Relaxed surfaces of PdTe7O15 (P1)

Miller indices refer to the conventional cell with roughly a = 6.7 Å, b = 6.7 Å, c = 7.4 Å, alpha = 90.0°, beta = 90.0°, gamma = 90.0°. A slab's termination, or an adsorbate's site, needn't be the most stable one. Unless it was free, the lattice is the bulk crystal's, which may come from another functional.

A (-111) slab (45 O, 3 Pd and 21 Te atoms), relaxed in r2SCAN+rVV10 with the first 27 atoms held:
69
Lattice="9.7754 0 0 4.9001 8.7289 0 0 0 26.5806" pbc="T T F"
O 9.12 6.161 11.046
O 4.392 6.076 11.211
O 10.216 1.822 11.54
Te 4.767 7.875 11.629
Te 9.835 7.662 11.931
O 12.738 7.993 12.686
Te 2.221 2.007 12.773
O 6.451 3.834 12.828
O 7.984 7.777 12.814
Te 7.508 2.275 12.894
O 11.465 3.781 13.088
O 10.657 6.462 13.251
O 5.914 6.347 13.589
Te 4.835 4.785 13.709
Pd 9.786 4.696 13.787
O 1.342 1.037 14.137
O 6.418 1.307 14.117
O 3.82 2.369 14.098
O 8.759 2.922 14.181
Te 12.269 7.637 14.5
Te 7.435 7.339 14.579
O 3.406 5.995 14.736
O 8.394 5.735 14.814
O 13.998 8.55 14.952
O 9.27 8.465 15.117
O 5.319 4.211 15.446
Te 4.744 1.534 15.535
O 4.402 3.189 7.176
Te 4.997 4.672 7.97
O 7.716 5.598 8.762
O 1.592 1.444 8.897
O 3.311 5.307 8.856
Te 12.112 8.301 8.938
O 6.309 1.167 8.986
Te 7.484 8.611 9.003
O 5.776 3.863 9.534
O 10.864 4.015 9.623
Te 9.758 2.521 9.815
Pd 4.848 2.152 9.979
O 11.2 7.214 10.11
O 6.31 7.66 10.122
O 8.631 0.034 10.193
O 3.819 0.397 10.364
Te 7.398 5.261 10.522
Te 12.366 4.899 10.604
O 8.372 3.6 10.852
O 3.505 3.278 10.953
Te 9.698 1.438 15.726
O 11.281 6.275 16.591
O 7.938 1.421 16.678
O 3.06 1.769 16.81
Te 6.993 4.371 16.789
Te 12.481 4.842 16.931
O 6.418 6.171 16.935
O 0.928 0.172 17.126
O 5.82 0.076 17.709
Te 9.748 7.194 17.682
Pd 4.88 7.189 17.754
O 6.101 3.264 17.958
O 11.231 3.875 18.137
O 3.788 5.568 18.232
Te 2.22 1.034 18.332
O 8.412 4.941 18.263
Te 7.545 1.183 18.559
O 8.148 8.305 18.765
O 13.402 8.34 18.791
O 9.224 2.385 18.923
O 10.357 6.328 19.238
Te 9.755 4.247 19.354

A (1-11) slab (45 O, 3 Pd and 21 Te atoms), relaxed in r2SCAN+rVV10 with the first 23 atoms held:
69
Lattice="9.7754 0 0 4.9199 8.7545 0 0 0 25.015" pbc="T T F"
Pd 4.931 3.767 11.035
Te 9.755 3.876 11.079
O 9.312 6.688 11.104
O 4.265 6.874 11.105
O 10.239 2.067 11.351
O 6.284 8.15 11.822
Te 2.244 1.05 12.072
O 11.36 8.29 12.054
Te 7.53 1.064 12.366
O 3.539 3.319 12.425
O 10.834 4.688 12.419
O 5.801 5.042 12.368
O 8.325 3.506 12.622
Te 4.98 6.762 12.844
Te 9.686 7.127 12.897
O 3.843 0.031 12.993
O 12.904 6.026 13.345
O 8.782 0.207 13.524
O 7.882 6.237 13.48
O 6.473 1.825 13.727
O 1.712 1.57 13.797
Te 2.58 4.253 13.751
Te 7.414 4.458 13.98
Te 5.023 6.742 7.146
O 4.173 0.56 7.305
O 14.265 8.753 7.337
O 5.529 4.827 7.421
O 6.209 2.106 7.705
Pd 8.867 7.368 7.717
O 1.58 1.921 8.046
O 6.636 7.297 7.983
Te 7.096 3.782 8.089
Te 2.625 3.421 8.415
O 10.799 7.722 8.356
O 3.714 6.323 8.548
Te 5.24 0.838 8.83
O 8.555 5.67 8.797
O 8.85 2.481 8.917
Te 9.812 0.891 8.956
O 3.922 2.658 9.581
O 7.876 0.104 9.736
O 11.414 4.25 9.78
O 6.613 3.955 9.897
O 8.053 8.632 9.897
Te 7.562 6.828 10.041
Te 12.357 7.062 9.963
Pd 9.899 1.253 14.947
Te 4.873 1.419 14.966
O 9.086 4.297 15.077
O 10.379 8.408 15.084
O 4.272 4.182 15.163
O 10.879 5.938 15.835
O 5.928 6.177 15.775
Te 12.105 7.381 16.011
Te 7.259 7.454 16.105
O 8.493 0.824 16.282
O 6.008 2.237 16.341
O 10.877 2.357 16.325
O 3.663 0.931 16.626
Te 4.579 4.718 16.946
Te 9.529 4.706 16.878
O 8.337 6.216 17.186
O 13.229 6.196 17.239
O 8.1 3.434 17.481
O 11.544 8.326 17.536
O 6.476 8.405 17.507
Te 7.378 1.597 17.558
Te 2.293 1.735 17.653
O 3.206 3.494 17.673
